Relaxed surfaces of Ir3Cu (Pm-3m)

Miller indices refer to the conventional cell with roughly a = 3.8 Å. A slab's termination, or an adsorbate's site, needn't be the most stable one. Unless it was free, the lattice is the bulk crystal's, which may come from another functional.

A (111) slab (7 Cu and 21 Ir atoms), relaxed in r2SCAN:
28
Lattice="5.3753 0 0 2.6877 4.6552 0 0 0 27.4868" pbc="T T F"
Cu 0 0 7.109
Ir 4.045 2.335 7.216
Ir 6.706 2.335 7.216
Ir 5.375 4.64 7.216
Ir 1.337 0.772 9.346
Ir 4.038 0.772 9.346
Ir 2.688 3.111 9.346
Cu 5.375 3.103 9.399
Ir 5.375 1.545 11.539
Ir 4.026 3.882 11.539
Ir 6.725 3.882 11.539
Cu 2.688 1.552 11.558
Cu 0 0 13.743
Ir 2.688 0 13.743
Ir 1.344 2.328 13.743
Ir 4.031 2.328 13.743
Ir 1.338 0.773 15.948
Ir 4.037 0.773 15.948
Ir 2.688 3.11 15.948
Cu 5.375 3.103 15.929
Ir 5.375 1.544 18.141
Cu 2.688 1.552 18.088
Ir 4.025 3.883 18.141
Ir 6.726 3.883 18.141
Ir 2.688 0.016 20.271
Ir 1.357 2.32 20.271
Ir 4.018 2.32 20.271
Cu 0 0 20.378

A (110) slab (12 Cu and 36 Ir atoms), relaxed in r2SCAN:
48
Lattice="5.3753 0 0 0 7.6018 0 0 0 30.4459" pbc="T T F"
Ir 1.298 5.701 7.38
Ir 4.077 5.701 7.38
Cu 0 0.062 8.481
Cu 0 3.739 8.481
Ir 2.688 3.836 8.606
Ir 2.688 7.567 8.606
Ir 1.323 1.9 9.689
Ir 4.052 1.9 9.689
Ir 1.336 5.701 9.925
Ir 4.039 5.701 9.925
Ir 0 0.019 11.24
Cu 2.688 0.016 11.226
Ir 0 3.782 11.24
Cu 2.688 3.784 11.226
Ir 1.377 1.9 12.474
Ir 3.998 1.9 12.474
Ir 1.333 5.701 12.55
Ir 4.042 5.701 12.55
Cu 0 3.818 13.882
Ir 2.688 3.874 13.908
Ir 2.688 7.529 13.908
Cu 0 7.584 13.882
Ir 1.352 1.9 15.117
Ir 4.023 1.9 15.117
Ir 1.335 5.701 15.328
Ir 4.04 5.701 15.328
Ir 0 0.073 16.538
Ir 0 3.728 16.538
Cu 2.688 0.017 16.564
Cu 2.688 3.784 16.564
Ir 1.355 1.9 17.896
Ir 4.021 1.9 17.896
Ir 1.311 5.701 17.972
Ir 4.065 5.701 17.972
Cu 0 3.817 19.22
Ir 2.688 3.82 19.206
Cu 0 7.585 19.22
Ir 2.688 7.583 19.206
Ir 1.352 1.9 20.521
Ir 4.024 1.9 20.521
Ir 1.364 5.701 20.757
Ir 4.011 5.701 20.757
Ir 0 0.035 21.84
Ir 0 3.766 21.84
Cu 2.688 3.863 21.964
Cu 2.688 7.54 21.964
Ir 1.39 1.9 23.065
Ir 3.986 1.9 23.065

A (221) slab (18 Cu and 54 Ir atoms), relaxed in r2SCAN:
72
Lattice="5.3753 0 0 0 16.1259 0 0 0 25.7227" pbc="T T F"
Ir 1.416 1.155 7.298
Ir 3.959 1.155 7.298
Cu 2.688 15.066 7.728
Ir 0 15.145 7.83
Cu 0 7.099 7.92
Ir 2.688 7.087 7.983
Ir 1.332 12.995 8.492
Ir 4.044 12.995 8.492
Ir 1.357 4.966 8.554
Ir 4.018 4.966 8.554
Ir 0 2.766 8.736
Cu 2.688 2.744 9.005
Cu 0 10.742 8.988
Ir 2.688 10.751 9.1
Ir 1.326 8.573 9.577
Ir 4.049 8.573 9.577
Ir 1.311 0.441 9.713
Ir 4.064 0.441 9.713
Ir 2.688 14.371 10.323
Ir 0 6.284 10.405
Cu 2.688 6.278 10.439
Cu 0 14.328 10.386
Ir 1.333 12.077 10.915
Ir 4.042 12.077 10.915
Ir 1.328 3.982 11.008
Ir 4.047 3.982 11.008
Ir 2.688 1.748 11.513
Cu 0 1.775 11.597
Ir 0 9.841 11.607
Cu 2.688 9.855 11.6
Ir 1.357 7.654 12.198
Ir 4.018 7.654 12.198
Ir 1.353 15.656 12.246
Ir 4.022 15.656 12.246
Cu 0 5.375 12.861
Ir 2.688 5.375 12.861
Ir 0 13.438 12.861
Cu 2.688 13.438 12.861
Ir 1.357 3.097 13.525
Ir 4.018 3.097 13.525
Ir 1.353 11.221 13.477
Ir 4.022 11.221 13.477
Ir 0 0.909 14.116
Cu 2.688 0.896 14.122
Cu 0 8.976 14.126
Ir 2.688 9.003 14.21
Ir 1.328 6.769 14.715
Ir 4.047 6.769 14.715
Ir 1.333 14.8 14.807
Ir 4.042 14.8 14.807
Ir 0 4.466 15.317
Cu 2.688 4.472 15.284
Cu 0 12.548 15.336
Ir 2.688 12.505 15.4
Ir 1.311 10.31 16.01
Ir 4.064 10.31 16.01
Ir 1.326 2.177 16.146
Ir 4.049 2.177 16.146
Ir 2.688 0 16.623
Cu 0 0.008 16.735
Cu 2.688 8.007 16.718
Ir 0 7.985 16.987
Ir 1.357 5.784 17.168
Ir 4.018 5.784 17.168
Ir 1.332 13.881 17.231
Ir 4.044 13.881 17.231
Ir 2.688 3.663 17.74
Cu 0 3.651 17.803
Ir 0 11.731 17.893
Cu 2.688 11.811 17.995
Ir 1.416 9.595 18.425
Ir 3.959 9.595 18.425

A (211) slab (14 Cu and 42 Ir atoms), relaxed in r2SCAN:
56
Lattice="5.3753 0 0 0 13.1668 0 0 0 25.182" pbc="T T F"
Cu 0 0.05 7.314
Ir 2.688 0.255 7.318
Ir 1.263 2.227 8.027
Ir 4.112 2.227 8.027
Ir 1.379 8.801 8.068
Ir 3.997 8.801 8.068
Cu 2.688 11.005 8.615
Cu 2.688 4.429 8.672
Ir 0 10.873 8.745
Ir 0 4.431 8.794
Ir 1.366 6.617 9.314
Ir 4.01 6.617 9.314
Ir 1.341 13.104 9.492
Ir 4.035 13.104 9.492
Cu 0 2.154 10.336
Ir 2.688 2.237 10.251
Cu 0 8.748 10.327
Ir 2.688 8.821 10.305
Ir 1.34 4.377 11.033
Ir 4.036 4.377 11.033
Ir 1.348 10.992 11.08
Ir 4.028 10.992 11.08
Ir 0 6.579 11.739
Cu 2.688 6.587 11.75
Cu 2.688 0.011 11.819
Ir 0 13.154 11.856
Ir 1.344 2.194 12.591
Ir 4.031 2.194 12.591
Ir 1.344 8.778 12.591
Ir 4.031 8.778 12.591
Ir 2.688 4.402 13.326
Cu 0 4.378 13.363
Cu 0 10.968 13.432
Ir 2.688 10.976 13.443
Ir 1.348 0.012 14.149
Ir 4.027 0.012 14.149
Ir 1.34 6.564 14.102
Ir 4.035 6.564 14.102
Cu 2.688 2.234 14.846
Ir 0 2.152 14.931
Ir 0 8.734 14.877
Cu 2.688 8.808 14.855
Ir 1.347 4.452 15.69
Ir 4.028 4.452 15.69
Ir 1.322 10.939 15.868
Ir 4.053 10.939 15.868
Ir 2.688 6.683 16.437
Ir 2.688 13.125 16.388
Cu 0 13.127 16.51
Cu 0 6.551 16.567
Ir 1.309 8.755 17.114
Ir 4.066 8.755 17.114
Ir 1.425 2.162 17.155
Ir 3.951 2.162 17.155
Ir 0 4.134 17.864
Cu 2.688 4.339 17.868
